Relaxed surfaces of Gd2Mn2Ni5Cu3 (Cmcm)

Miller indices refer to the conventional cell with roughly a = 8.1 Å, b = 10.0 Å, c = 8.6 Å. A slab's termination, or an adsorbate's site, needn't be the most stable one. Unless it was free, the lattice is the bulk crystal's, which may come from another functional.

A (001) slab (12 Cu, 8 Gd, 8 Mn and 20 Ni atoms, net moment 22.3 μB), relaxed in r2SCAN with the first 24 atoms held:
48
Lattice="6.4169 0 0 -1.3594 6.2712 0 0 0 31.1949" pbc="T T F"
Ni 0.332 2.312 12.002
Ni 2.869 5.457 12.002
Ni 0 0 12.724
Cu 4.49 1.554 12.744
Mn 2.529 3.136 12.724
Cu 0.568 4.717 12.704
Ni 2.189 0.814 13.445
Ni 4.726 3.96 13.445
Gd 0.222 2.325 14.88
Cu 3.498 2.354 14.88
Mn -0.409 5.505 14.88
Gd 2.832 5.562 14.88
Ni 2.189 0.814 16.315
Ni 4.726 3.96 16.315
Ni 0 0 17.036
Cu 4.49 1.554 17.016
Mn 2.529 3.136 17.036
Cu 0.568 4.717 17.056
Ni 0.332 2.312 17.757
Ni 2.869 5.457 17.757
Gd 2.225 0.709 19.192
Mn 5.467 0.766 19.192
Cu 1.56 3.917 19.192
Gd 4.836 3.946 19.192
Ni 2.246 0.745 8.026
Ni 4.806 3.918 8.026
Mn 2.526 3.138 8.197
Cu 4.508 1.54 8.344
Cu 0.56 4.724 8.499
Ni -1.313 6.234 8.544
Ni 0.316 2.324 8.919
Ni 2.853 5.47 8.919
Mn 5.462 0.77 10.542
Cu 1.604 3.882 10.515
Gd 2.219 0.712 10.609
Gd 4.832 3.951 10.609
Ni 0.329 2.318 20.642
Ni 2.862 5.458 20.642
Cu 0.568 4.717 21.339
Ni 6.401 0.013 21.415
Cu 4.482 1.56 21.369
Mn 2.524 3.14 21.371
Ni 2.195 0.793 22.095
Ni 4.747 3.958 22.095
Gd 0.231 2.315 23.344
Gd 2.844 5.555 23.344
Cu 3.503 2.35 23.48
Mn -0.386 5.486 23.535

A (010) slab (18 Cu, 12 Gd, 12 Mn and 30 Ni atoms, net moment 35.5 μB), relaxed in r2SCAN:
72
Lattice="8.0565 0 0 0 8.625 0 0 0 30.4084" pbc="T T F"
Cu 0 4.379 7.872
Cu 0 8.558 7.872
Cu 0 2.156 8.907
Mn 4.028 2.156 8.858
Gd 2.047 6.469 9
Gd 6.01 6.469 9
Ni 1.991 0.767 9.131
Ni 6.065 0.767 9.131
Ni 1.991 3.546 9.131
Ni 6.065 3.546 9.131
Ni 4.028 -0.001 10.155
Ni 4.028 4.313 10.155
Mn 0 0.029 10.265
Mn 0 4.283 10.265
Ni 2.028 5.056 11.368
Ni 6.029 5.056 11.368
Mn 4.028 6.469 11.398
Ni 2.028 7.882 11.368
Ni 6.029 7.882 11.368
Gd 2.115 2.156 11.517
Gd 5.942 2.156 11.517
Cu 0 6.469 11.457
Cu 4.028 0.007 12.673
Cu 0 4.339 12.742
Cu 4.028 4.305 12.673
Cu 0 8.598 12.742
Gd 1.962 6.469 13.909
Gd 6.095 6.469 13.909
Ni 2.011 0.721 14.029
Ni 6.046 0.721 14.029
Mn 0 2.156 13.981
Cu 4.028 2.156 13.959
Ni 2.011 3.591 14.029
Ni 6.046 3.591 14.029
Ni 0 0 15.204
Mn 4.028 0 15.204
Ni 0 4.312 15.204
Mn 4.028 4.312 15.204
Ni 2.011 5.034 16.38
Ni 6.046 5.034 16.38
Mn 0 6.469 16.427
Cu 4.028 6.469 16.449
Ni 2.011 7.904 16.38
Ni 6.046 7.904 16.38
Gd 1.962 2.156 16.5
Gd 6.095 2.156 16.5
Cu 0 0.027 17.666
Cu 0 4.286 17.666
Cu 4.028 4.32 17.735
Cu 4.028 8.618 17.735
Gd 2.115 6.469 18.891
Gd 5.942 6.469 18.891
Ni 2.028 0.743 19.04
Ni 6.029 0.743 19.04
Cu 0 2.156 18.951
Mn 4.028 2.156 19.011
Ni 2.028 3.569 19.04
Ni 6.029 3.569 19.04
Mn 0 4.342 20.143
Mn 0 8.596 20.143
Ni 4.028 0.001 20.253
Ni 4.028 4.312 20.253
Ni 1.991 5.079 21.277
Ni 6.065 5.079 21.277
Ni 1.991 7.858 21.277
Ni 6.065 7.858 21.277
Gd 2.047 2.156 21.408
Gd 6.01 2.156 21.408
Cu 0 6.469 21.501
Mn 4.028 6.469 21.55
Cu 0 0.067 22.536
Cu 0 4.246 22.536

A (021) slab (18 Cu, 12 Gd, 12 Mn and 30 Ni atoms, net moment 33.2 μB), relaxed in r2SCAN with the first 24 atoms held:
72
Lattice="8.0565 0 0 -4.0282 9.9669 0 0 0 26.9869" pbc="T T F"
Ni -2.008 8.765 12.012
Ni 2.008 8.765 12.012
Ni 2.02 3.725 12.109
Ni 6.036 3.725 12.109
Cu 0 0.014 12.777
Mn 4.028 0.026 12.756
Mn 0 2.503 12.78
Ni 4.028 2.503 12.78
Cu 0 4.993 12.784
Mn 4.028 4.981 12.805
Cu 0 7.48 12.751
Cu 4.028 7.493 12.809
Ni 2.02 1.281 13.451
Ni 6.036 1.281 13.451
Ni -2.02 6.209 13.548
Ni 2.02 6.209 13.548
Cu 4.028 1.28 14.932
Mn 0 6.235 14.941
Ni 4.028 6.235 14.941
Gd -2.079 8.746 14.908
Gd 2.079 8.746 14.908
Cu 0 1.224 14.95
Gd 2.079 3.724 14.974
Gd 5.977 3.724 14.974
Ni 2.015 1.244 8.047
Ni 6.042 1.244 8.047
Ni -2.014 6.218 8.081
Ni 2.014 6.218 8.081
Mn 0 2.607 8.196
Mn 4.028 4.949 8.272
Cu 0 0.036 8.447
Mn 0 7.547 8.356
Cu 4.028 2.467 8.494
Cu 4.028 7.483 8.451
Cu 4.028 0.08 8.592
Ni 0 5.106 8.621
Ni 2.001 3.771 8.983
Ni 6.055 3.771 8.983
Ni -2.02 8.754 9.111
Ni 2.02 8.754 9.111
Gd 2.072 1.305 10.631
Gd 5.985 1.305 10.631
Cu 0 3.738 10.58
Cu 4.028 3.765 10.587
Ni 0 8.711 10.602
Mn 4.028 8.728 10.598
Gd -1.926 6.227 10.665
Gd 1.926 6.227 10.665
Ni -2.024 6.268 16.358
Ni 2.024 6.268 16.358
Ni 2.011 1.218 16.458
Ni 6.046 1.218 16.458
Mn 4.028 0.003 17.098
Mn 0 2.477 17.114
Cu 4.028 2.488 17.144
Cu 0 4.991 17.132
Cu 4.028 4.977 17.109
Cu 0 7.459 17.123
Mn 4.028 7.472 17.074
Ni 0 0.012 17.159
Ni -2.019 8.724 17.778
Ni 2.019 8.724 17.778
Ni 2.021 3.707 17.925
Ni 6.035 3.707 17.925
Gd -1.956 6.242 19.094
Gd 1.956 6.242 19.094
Gd 1.932 1.191 19.158
Gd 6.124 1.191 19.158
Ni 0 3.654 19.173
Cu 0 8.708 19.224
Cu 4.028 8.684 19.213
Mn 4.028 3.744 19.326

A (110) slab (12 Cu, 8 Gd, 8 Mn and 20 Ni atoms, net moment 21.8 μB), relaxed in r2SCAN with the first 18 atoms held:
48
Lattice="6.4169 0 0 0 8.625 0 0 0 27.1411" pbc="T T F"
Cu 4.49 0.02 11.598
Cu 4.49 4.293 11.598
Gd 0.222 2.156 12.369
Cu 3.498 2.156 12.399
Ni 0.332 5.034 12.356
Ni 0.332 7.904 12.356
Mn 2.529 0 13.18
Mn 2.529 4.312 13.18
Ni 4.726 0.721 14.004
Ni 4.726 3.591 14.004
Cu 1.56 6.469 13.961
Gd 4.836 6.469 13.991
Cu 0.568 4.332 14.761
Cu 0.568 8.605 14.761
Mn 6.008 2.156 15.549
Ni 2.869 5.034 15.501
Ni 2.869 7.904 15.501
Gd 2.832 2.156 15.606
Ni 5.987 0.81 7.897
Ni 5.987 3.503 7.897
Cu 2.927 6.469 7.862
Gd 6.195 6.469 7.864
Cu 1.929 4.385 8.523
Cu 1.929 8.553 8.523
Ni 4.255 4.977 9.158
Ni 4.255 7.96 9.158
Mn 0.97 2.156 9.254
Gd 4.161 2.156 9.404
Ni 0.006 4.341 10.04
Ni 0.006 8.597 10.04
Gd 2.232 6.469 10.741
Mn 5.442 6.469 10.799
Ni 2.171 0.734 10.87
Ni 2.171 3.579 10.87
Ni 5.044 0.024 16.34
Ni 5.044 4.289 16.34
Gd 0.835 6.469 16.898
Mn 4.025 6.469 17.107
Ni 0.805 0.719 17.204
Ni 0.805 3.593 17.204
Cu 3.148 0.076 17.86
Cu 3.148 4.236 17.86
Ni 5.493 5.183 18.546
Ni 5.493 7.754 18.546
Gd 5.234 2.156 18.561
Cu 2.091 2.156 18.658
Mn 1.217 4.504 19.448
Mn 1.217 8.433 19.448

A (100) slab (18 Cu, 12 Gd, 12 Mn and 30 Ni atoms, net moment 34.6 μB), relaxed in r2SCAN with the first 24 atoms held:
72
Lattice="8.625 0 0 0 9.9899 0 0 0 25.5158" pbc="T T F"
Mn 0 0 11.718
Mn 4.312 0 11.718
Cu 6.469 1.245 11.718
Cu 4.332 2.519 11.718
Cu 8.605 2.519 11.718
Mn 2.156 3.774 11.718
Ni 0 4.995 11.718
Ni 4.312 4.995 11.718
Mn 6.469 6.215 11.718
Cu 0.02 7.471 11.718
Cu 4.293 7.471 11.718
Cu 2.156 8.745 11.718
Ni 5.034 1.193 13.739
Ni 7.904 1.193 13.739
Gd 6.469 3.708 13.667
Ni 0.721 3.802 13.726
Ni 3.591 3.802 13.726
Ni 5.034 6.188 13.726
Ni 7.904 6.188 13.726
Gd 2.156 6.282 13.667
Ni 0.721 8.797 13.739
Ni 3.591 8.797 13.739
Gd 2.156 1.287 13.798
Gd 6.469 8.703 13.798
Mn 6.469 1.174 7.565
Mn 0 4.995 7.591
Mn 4.312 4.995 7.591
Mn 2.156 8.816 7.565
Ni 0 0 7.842
Ni 4.312 0 7.842
Cu 0.058 2.426 7.804
Cu 4.254 2.426 7.804
Cu 2.156 3.67 7.797
Cu 6.469 6.32 7.797
Cu 4.371 7.564 7.804
Cu 8.567 7.564 7.804
Ni 5.101 1.192 9.712
Ni 7.836 1.192 9.712
Gd 2.156 1.281 9.657
Ni 0.689 3.852 9.693
Ni 3.623 3.852 9.693
Ni 5.002 6.138 9.693
Ni 7.936 6.138 9.693
Gd 6.469 8.709 9.657
Ni 0.789 8.798 9.712
Ni 3.524 8.798 9.712
Gd 6.469 3.703 9.752
Gd 2.156 6.287 9.752
Ni 0 0 15.727
Ni 4.312 0 15.727
Mn 6.469 1.213 15.747
Cu 2.156 3.736 15.733
Mn 0 4.995 15.732
Mn 4.312 4.995 15.732
Cu 6.469 6.254 15.733
Mn 2.156 8.777 15.747
Cu 0.01 2.477 15.784
Cu 4.302 2.477 15.784
Cu 4.323 7.513 15.784
Cu 8.615 7.513 15.784
Ni 5.082 1.049 17.697
Ni 7.855 1.049 17.697
Gd 2.156 1.378 17.702
Ni 0.748 3.922 17.7
Ni 3.564 3.922 17.7
Ni 5.061 6.068 17.7
Ni 7.877 6.068 17.7
Gd 6.469 8.612 17.702
Ni 0.77 8.941 17.697
Ni 3.543 8.941 17.697
Gd 6.469 3.637 17.818
Gd 2.156 6.352 17.818

A (111) slab (18 Cu, 12 Gd, 12 Mn and 30 Ni atoms, net moment 33.8 μB), relaxed in r2SCAN with the first 31 atoms held:
72
Lattice="6.4169 0 0 1.3594 10.6639 0 0 0 30.142" pbc="T T F"
Ni 3.548 6.114 11.906
Cu 4.857 4.047 12.308
Gd 1.581 4.065 12.284
Ni 6.085 1.943 12.762
Cu 1.927 0.898 12.939
Cu 5.849 6.246 12.917
Ni 5.587 10.559 13.125
Gd 3.585 8.503 13.513
Mn 6.826 8.469 13.559
Ni 1.691 6.4 13.965
Ni 0 0 14.208
Mn 3.888 5.332 14.208
Ni 6.085 4.264 14.45
Mn 0.95 2.195 14.856
Gd 4.192 2.161 14.902
Ni 2.189 0.105 15.29
Cu 1.927 4.418 15.498
Cu 5.849 9.766 15.476
Ni 1.691 8.721 15.653
Cu 2.919 6.616 16.108
Gd 6.195 6.599 16.131
Ni 4.228 4.55 16.509
Ni 6.417 3.488 16.744
Mn 3.888 8.82 16.744
Ni 2.189 2.426 16.978
Gd 0.222 0.377 17.356
Cu 3.498 0.359 17.38
Ni 6.085 8.919 17.834
Cu 4.49 2.558 17.989
Cu 1.927 7.874 18.011
Ni 4.228 6.871 18.197
Cu 3.274 4.561 7.909
Ni 0.918 5.646 7.909
Cu 7.235 9.98 8.073
Ni 5.528 3.752 8.278
Mn 0.423 1.604 8.373
Gd 3.641 1.553 8.497
Mn 5.182 8.932 9.003
Ni 2.993 10.181 9.018
Ni 1.358 3.714 9.156
Ni 7.42 7.91 9.309
Mn 2.338 5.913 9.778
Gd 5.581 5.837 9.969
Ni 3.588 3.757 10.186
Cu 5.881 2.746 10.43
Cu 3.259 8.137 10.439
Ni 1.748 1.734 10.506
Cu 4.322 10.299 11.022
Gd 7.516 10.302 11.032
Ni 5.586 8.243 11.4
Mn 3.886 1.852 11.685
Ni 1.358 7.182 11.67
Gd 2.254 4.795 18.603
Mn 5.469 4.782 18.651
Ni 6.72 2.709 19.065
Mn 2.525 1.649 19.292
Ni 6.399 6.994 19.302
Ni 4.735 0.631 19.529
Gd 4.201 9.138 19.904
Mn 7.4 9.198 19.889
Ni 2.165 7.057 20.386
Cu 0.54 0.793 20.628
Cu 4.5 6.051 20.594
Ni 6.823 5.03 20.706
Gd 4.897 2.896 21.172
Cu 1.643 2.953 21.181
Ni 2.859 0.729 21.469
Ni 6.34 10.328 21.688
Mn 2.536 5.159 21.888
Ni 2.247 9.469 21.91
Gd 6.572 7.428 22.204
Cu 3.501 7.514 22.316

A (112) slab (18 Cu, 12 Gd, 12 Mn and 30 Ni atoms, net moment 32.8 μB), relaxed in r2SCAN with the first 28 atoms held:
72
Lattice="6.4169 0 0 2.7187 15.2218 0 0 0 26.0729" pbc="T T F"
Ni 1.691 2.854 11.095
Cu 7.208 11.486 11.243
Cu 5.849 3.898 11.276
Ni 3.548 4.905 11.435
Mn 2.309 7.02 11.722
Gd 5.551 6.973 11.754
Ni 7.444 9.107 12.028
Mn 3.888 2.584 12.156
Mn 5.247 10.195 12.156
Ni 3.051 11.282 12.283
Gd 4.944 13.416 12.558
Mn 8.186 13.369 12.59
Ni 4.228 0.262 12.877
Cu 1.927 1.269 13.036
Cu 3.287 8.903 13.068
Ni 6.085 2.313 13.217
Cu 4.857 4.449 13.49
Gd 1.581 4.473 13.473
Ni 3.548 6.531 13.8
Ni 0 0 13.933
Ni 1.359 7.611 13.933
Ni 5.587 8.69 14.065
Gd 7.555 10.748 14.392
Cu 4.279 10.773 14.375
Ni 3.051 12.908 14.648
Cu 5.849 6.319 14.797
Cu 7.208 13.952 14.829
Ni 4.908 14.96 14.988
Cu 5.806 1.438 7.949
Ni 4.865 10.237 8.135
Mn 3.646 12.284 8.122
Mn 5.284 7.732 8.442
Gd 6.904 12.127 8.373
Mn 3.77 0.142 8.483
Ni 8.745 14.349 8.611
Ni 1.574 1.25 8.903
Mn 6.831 3.442 8.982
Gd 3.602 3.419 9.08
Ni 5.585 5.539 9.486
Cu 3.313 6.478 9.509
Cu 4.614 14.079 9.547
Ni 7.38 7.4 9.724
Gd 2.928 9.597 9.933
Cu 6.256 9.561 9.921
Ni 4.905 11.682 10.223
Ni 1.39 5.167 10.383
Ni 2.691 12.735 10.357
Ni 6.931 13.861 10.467
Cu 2.938 0.721 10.821
Gd 6.138 0.747 10.851
Gd 4.21 1.805 15.261
Mn 0.974 1.864 15.258
Ni 6.1 3.976 15.607
Mn 3.877 5.023 15.704
Mn 5.244 12.653 15.763
Ni 1.675 6.103 15.853
Mn 6.809 8.198 16.092
Gd 3.593 8.27 16.132
Ni 5.612 10.381 16.462
Cu 3.25 11.287 16.557
Cu 1.906 3.748 16.702
Ni 7.465 12.317 16.672
Gd 2.923 14.567 16.921
Cu 6.271 14.582 17.004
Ni 2.274 1.403 17.208
Ni 6.351 2.354 17.326
Ni 7.789 10.002 17.319
Ni 4.236 3.46 17.471
Cu 2.99 5.645 17.896
Gd 6.181 5.568 17.859
Ni 1.611 7.599 18.01
Cu 5.886 8.74 18.259

A (130) slab (24 Cu, 16 Gd, 16 Mn and 40 Ni atoms, net moment 45 μB), relaxed in r2SCAN with the first 36 atoms held:
96
Lattice="8.625 0 0 0 13.0763 0 0 0 27.3513" pbc="T T F"
Ni 5.034 0.415 11.509
Ni 7.904 0.415 11.509
Gd 2.156 0.505 11.573
Mn 2.156 6.979 11.589
Cu 0.02 2.76 11.927
Cu 4.293 2.76 11.927
Gd 6.469 5.153 12.272
Cu 6.469 11.644 12.328
Ni 0.721 5.134 12.382
Ni 3.591 5.134 12.382
Ni 0 7.446 12.717
Ni 4.312 7.446 12.717
Cu 2.156 3.247 13.105
Ni 5.034 9.757 13.052
Ni 7.904 9.757 13.052
Gd 2.156 9.738 13.162
Cu 4.332 12.131 13.506
Cu 8.605 12.131 13.506
Mn 6.469 7.912 13.845
Gd 6.469 1.309 13.86
Ni 0.721 1.4 13.925
Ni 3.591 1.4 13.925
Mn 0 3.723 14.256
Mn 4.312 3.723 14.256
Ni 5.034 6.046 14.586
Ni 7.904 6.046 14.586
Gd 2.156 6.136 14.651
Mn 2.156 12.61 14.666
Cu 0.02 8.391 15.005
Cu 4.293 8.391 15.005
Gd 6.469 10.784 15.349
Cu 6.469 4.198 15.406
Ni 0.721 10.765 15.459
Ni 3.591 10.765 15.459
Ni 0 0 15.794
Ni 4.312 0 15.794
Mn 6.469 9.588 7.603
Gd 6.469 3.103 7.877
Ni 0.9 3.344 8
Ni 3.413 3.344 8
Mn 0.085 5.613 8.046
Mn 4.227 5.613 8.046
Mn 2.156 1.253 8.359
Ni 5.076 7.912 8.645
Ni 7.862 7.912 8.645
Gd 2.156 8.127 8.572
Cu 4.387 10.252 8.894
Cu 8.55 10.252 8.894
Cu 6.469 5.993 9.192
Gd 6.469 12.588 9.281
Ni 0.755 12.573 9.409
Ni 3.557 12.573 9.409
Ni 4.33 1.784 9.571
Ni 8.607 1.784 9.571
Ni 5.052 4.11 9.902
Ni 7.885 4.11 9.902
Cu 2.156 10.681 9.981
Gd 2.156 4.125 10.161
Cu 4.325 6.466 10.436
Cu 8.613 6.466 10.436
Mn 6.469 2.272 10.764
Ni 0.736 8.819 10.805
Ni 3.576 8.819 10.805
Gd 6.469 8.799 10.828
Mn 0.019 11.162 11.202
Mn 4.294 11.162 11.202
Gd 2.156 2.286 16.229
Ni 5.054 2.333 16.193
Ni 7.884 2.333 16.193
Cu 2.156 8.887 16.182
Cu 0.002 4.707 16.538
Cu 4.311 4.707 16.538
Gd 6.469 6.914 16.901
Mn 6.469 0.465 16.961
Ni 0.774 7.032 17.049
Ni 3.539 7.032 17.049
Mn 4.318 9.349 17.306
Mn 8.619 9.349 17.306
Ni 5.077 11.655 17.661
Ni 7.861 11.655 17.661
Gd 2.156 11.784 17.739
Mn 2.156 5.097 17.891
Cu 0.08 0.914 18.059
Cu 4.232 0.914 18.059
Ni 0.577 3.264 18.368
Ni 3.735 3.264 18.368
Gd 6.469 3.42 18.397
Cu 6.469 9.814 18.526
Ni 4.409 5.63 18.741
Ni 8.529 5.63 18.741
Ni 5.031 7.876 19.05
Ni 7.906 7.876 19.05
Cu 2.156 1.605 19.064
Gd 2.156 7.949 19.236
Cu 0.038 10.238 19.531
Cu 4.275 10.238 19.531

A (011) slab (24 Cu, 16 Gd, 16 Mn and 40 Ni atoms, net moment 44.9 μB), relaxed in r2SCAN with the first 36 atoms held:
96
Lattice="8.0565 0 0 0 13.1981 0 0 0 27.8794" pbc="T T F"
Cu 0 6.132 12.006
Mn 4.028 6.114 12.022
Gd 1.949 12.763 11.979
Gd 6.108 12.763 11.979
Ni 2.008 9.948 12.513
Ni 6.049 9.948 12.513
Cu 0 1.861 12.819
Cu 4.028 1.92 12.821
Cu 0 8.493 12.791
Cu 4.028 8.486 12.849
Ni 2.02 7.03 13.127
Ni 6.036 7.03 13.127
Cu 4.028 10.847 13.633
Mn 0 10.865 13.618
Gd 2.079 4.216 13.661
Gd 5.977 4.216 13.661
Ni 2.008 1.374 14.218
Ni 6.049 1.374 14.218
Ni 0 0 14.452
Mn 4.028 0 14.452
Mn 0 6.599 14.452
Ni 4.028 6.599 14.452
Ni 2.008 11.824 14.686
Ni 6.049 11.824 14.686
Gd 2.079 8.982 15.243
Gd 5.977 8.982 15.243
Mn 0 2.333 15.286
Cu 4.028 2.351 15.271
Ni 2.02 6.168 15.777
Ni 6.036 6.168 15.777
Cu 0 4.705 16.113
Cu 4.028 4.712 16.055
Cu 0 11.337 16.085
Cu 4.028 11.278 16.083
Ni 2.008 3.25 16.391
Ni 6.049 3.25 16.391
Mn 4.028 7.415 7.74
Mn 0 0.82 7.848
Ni 2.019 8.782 7.95
Ni 6.038 8.782 7.95
Ni 4.028 1.112 8.098
Ni 0 7.58 8.214
Ni 1.981 6.318 8.463
Ni 6.075 6.318 8.463
Mn 0 9.984 8.635
Cu 4.028 9.822 8.741
Gd 2.099 3.354 8.796
Gd 5.958 3.354 8.796
Ni 2.017 0.456 9.229
Ni 6.039 0.456 9.229
Cu 4.028 12.257 9.446
Cu 4.028 5.602 9.51
Cu 0 5.602 9.551
Ni 2.025 10.878 9.728
Ni 6.032 10.878 9.728
Cu 0 12.288 9.664
Cu 0 1.459 10.296
Mn 4.028 1.444 10.371
Gd 1.931 8.046 10.464
Gd 6.126 8.046 10.464
Ni 2.023 5.149 10.898
Ni 6.034 5.149 10.898
Mn 0 3.776 11.218
Ni 4.028 3.782 11.188
Ni 0 10.396 11.165
Mn 4.028 10.422 11.16
Ni 2.017 2.415 11.386
Ni 6.04 2.415 11.386
Gd 1.952 0.429 16.868
Gd 6.104 0.429 16.868
Cu 0 7.026 16.925
Mn 4.028 7.079 16.877
Ni 2.01 10.78 17.486
Ni 6.046 10.78 17.486
Mn 4.028 2.823 17.715
Mn 0 9.401 17.685
Ni 0 2.874 17.763
Ni 4.028 9.43 17.798
Ni 2.02 8.02 17.962
Ni 6.037 8.02 17.962
Gd 1.98 5.172 18.46
Gd 6.077 5.172 18.46
Cu 0 11.735 18.607
Mn 4.028 11.796 18.557
Ni 2.008 2.302 19.041
Ni 6.049 2.302 19.041
Cu 0 0.88 19.204
Cu 0 7.556 19.323
Cu 4.028 7.55 19.309
Cu 4.028 0.938 19.377
Ni 2.017 12.78 19.408
Ni 6.04 12.78 19.408
Gd 2.032 9.904 19.942
Gd 6.025 9.904 19.942
Cu 4.028 3.313 20.054
Mn 0 3.183 20.203

A (101) slab (24 Cu, 16 Gd, 16 Mn and 40 Ni atoms, net moment 44.7 μB), relaxed in r2SCAN with the first 40 atoms held:
96
Lattice="9.9899 0 0 0 11.8024 0 0 0 27.1457" pbc="T T F"
Ni 1.193 1.898 11.618
Ni 6.188 1.906 11.609
Ni 3.802 7.799 11.618
Ni 8.797 7.807 11.609
Gd 3.708 2.995 12.546
Gd 1.287 8.896 12.546
Ni 0 0 12.593
Mn 4.995 0 12.593
Cu 7.514 0.014 12.607
Gd 8.703 2.906 12.641
Mn 0 5.901 12.593
Cu 2.519 5.887 12.58
Ni 4.995 5.901 12.593
Cu 7.471 5.916 12.607
Gd 6.282 8.807 12.641
Cu 2.476 11.788 12.58
Ni 1.193 3.995 13.578
Ni 6.188 4.004 13.568
Ni 3.802 9.896 13.578
Ni 8.797 9.905 13.568
Mn 1.221 1.576 14.065
Cu 6.24 1.576 14.065
Mn 3.774 7.477 14.065
Cu 8.745 7.477 14.065
Ni 8.797 5.049 14.562
Ni 3.802 5.058 14.553
Ni 1.193 10.959 14.553
Ni 6.188 10.95 14.562
Gd 8.703 0.245 15.489
Cu 7.514 3.137 15.524
Ni 0 3.151 15.537
Mn 4.995 3.151 15.537
Gd 6.282 6.147 15.489
Cu 7.471 9.038 15.524
Mn 0 9.053 15.537
Ni 4.995 9.053 15.537
Gd 3.708 0.156 15.585
Cu 2.476 3.166 15.551
Gd 1.287 6.058 15.585
Cu 2.519 9.067 15.551
Ni 3.734 3.799 7.981
Ni 1.261 9.7 7.981
Mn 3.68 1.217 8.109
Mn 1.315 7.118 8.109
Cu 8.745 0.992 8.284
Cu 6.24 6.893 8.284
Ni 6.015 4.575 8.718
Ni 8.97 10.476 8.718
Ni 1.474 4.747 8.785
Ni 3.521 10.648 8.785
Cu 7.45 2.725 9.571
Mn 9.988 2.797 9.551
Gd 8.705 5.754 9.596
Cu 7.535 8.627 9.571
Mn 4.997 8.698 9.551
Gd 6.28 11.655 9.596
Cu 2.51 2.736 9.726
Ni 4.968 2.705 9.665
Ni 0.027 8.607 9.665
Cu 2.485 8.637 9.726
Gd 3.76 5.682 9.865
Gd 1.234 11.583 9.865
Ni 3.836 0.789 10.586
Ni 1.159 6.69 10.586
Ni 8.758 0.902 10.654
Ni 6.227 6.803 10.654
Cu 1.211 4.3 11.144
Mn 6.252 4.325 11.098
Cu 3.784 10.201 11.144
Mn 8.733 10.226 11.098
Ni 6.217 1.27 16.516
Ni 8.768 7.171 16.516
Ni 1.162 1.27 16.553
Ni 3.833 7.171 16.553
Mn 8.763 4.715 16.941
Mn 6.222 10.616 16.941
Cu 3.795 4.728 17.064
Cu 1.2 10.629 17.064
Ni 3.858 2.235 17.453
Ni 1.137 8.136 17.453
Ni 8.805 2.322 17.592
Ni 6.18 8.224 17.592
Ni 4.961 0.278 18.347
Gd 1.378 3.481 18.302
Ni 0.034 6.18 18.347
Gd 3.617 9.382 18.302
Cu 7.473 0.346 18.449
Cu 2.57 0.447 18.355
Gd 6.258 3.208 18.445
Cu 7.511 6.247 18.449
Cu 2.424 6.349 18.355
Gd 8.726 9.109 18.445
Mn 9.976 0.462 18.561
Mn 5.009 6.364 18.561
Ni 8.796 4.224 19.177
Ni 6.189 10.125 19.177

A (221) slab (24 Cu, 16 Gd, 16 Mn and 40 Ni atoms, net moment 44.6 μB), relaxed in r2SCAN with the first 36 atoms held:
96
Lattice="6.4169 0 0 1.3594 18.3546 0 0 0 28.0728" pbc="T T F"
Gd 1.581 11.481 12.538
Cu 5.849 13.752 12.543
Gd 3.585 16.086 12.493
Mn 6.826 16.066 12.546
Ni 0 0 12.563
Mn 0.95 2.288 12.58
Gd 4.192 2.269 12.633
Cu 1.927 4.603 12.583
Cu 2.919 6.884 12.561
Gd 6.195 6.874 12.588
Mn 3.888 9.177 12.563
Cu 4.857 11.471 12.565
Ni 4.228 5.009 13.518
Ni 1.691 14.19 13.508
Ni 2.189 0.4 13.574
Ni 6.085 9.574 13.584
Ni 6.417 4.053 14.036
Cu 1.927 8.618 14.042
Mn 3.888 13.23 14.036
Cu 5.849 17.842 14.03
Ni 4.228 7.706 14.498
Ni 1.691 16.887 14.489
Ni 2.189 3.097 14.555
Ni 6.085 12.271 14.564
Gd 2.225 5.837 15.44
Gd 0.222 1.232 15.485
Cu 3.498 1.222 15.512
Cu 4.49 3.503 15.49
Mn 5.467 5.818 15.493
Ni 6.417 8.106 15.51
Mn 0.95 10.394 15.527
Cu 1.927 12.709 15.529
Cu 2.919 14.99 15.507
Gd 6.195 14.98 15.535
Mn 3.888 17.283 15.51
Gd 4.192 10.375 15.58
Ni 0.916 11.704 7.915
Cu 3.287 10.752 8.208
Ni 5.549 10.078 8.774
Ni 7.353 14.299 8.806
Ni 3.399 5.27 8.901
Mn 6.84 7.973 9.468
Mn 3.887 1.081 9.562
Cu 4.779 3.38 9.647
Gd 3.642 8.025 9.586
Ni 1.367 10.243 9.65
Mn 2.312 12.553 9.623
Gd 1.476 3.374 9.688
Cu 5.788 5.679 9.659
Cu 3.295 14.891 9.695
Cu 4.293 17.071 9.715
Gd 5.526 12.564 9.784
Gd 7.629 17.126 9.758
Ni 1.674 6.106 10.481
Ni 5.626 15.278 10.5
Ni 3.594 10.626 10.616
Ni 6.01 1.505 10.672
Cu 1.919 0.542 11.05
Mn 3.866 5.122 11.131
Cu 5.881 9.697 11.114
Ni 1.367 14.33 11.103
Ni 1.725 8.749 11.5
Ni 5.608 17.981 11.508
Ni 6.101 4.156 11.618
Ni 3.521 13.332 11.626
Ni 4.256 13.111 16.438
Ni 0.305 3.936 16.466
Ni 2.167 8.498 16.574
Ni 6.049 17.712 16.594
Mn 2.532 2.981 16.947
Cu 4.489 7.565 17.022
Ni 6.403 12.122 16.976
Cu 1.902 16.767 16.96
Ni 6.819 6.626 17.393
Ni 4.763 2.024 17.504
Ni 4.19 15.871 17.479
Ni 2.16 11.163 17.554
Gd 2.226 13.924 18.247
Cu 1.625 4.749 18.418
Gd 4.941 4.736 18.433
Cu 3.492 9.36 18.405
Gd 6.551 9.358 18.362
Cu 4.5 11.582 18.402
Mn 5.439 13.907 18.439
Ni 6.43 16.193 18.436
Cu 0.618 2.461 18.495
Mn 2.512 7.045 18.528
Gd 2.846 0.122 18.582
Mn 6.028 0.104 18.61
Ni 2.991 2.865 19.215
Ni 6.888 12.156 19.329
Ni 2.259 16.381 19.303
Ni 5.036 1.98 19.796
Cu 4.51 15.696 19.881
Mn 2.554 11.148 19.976
Ni 6.861 14.676 20.157
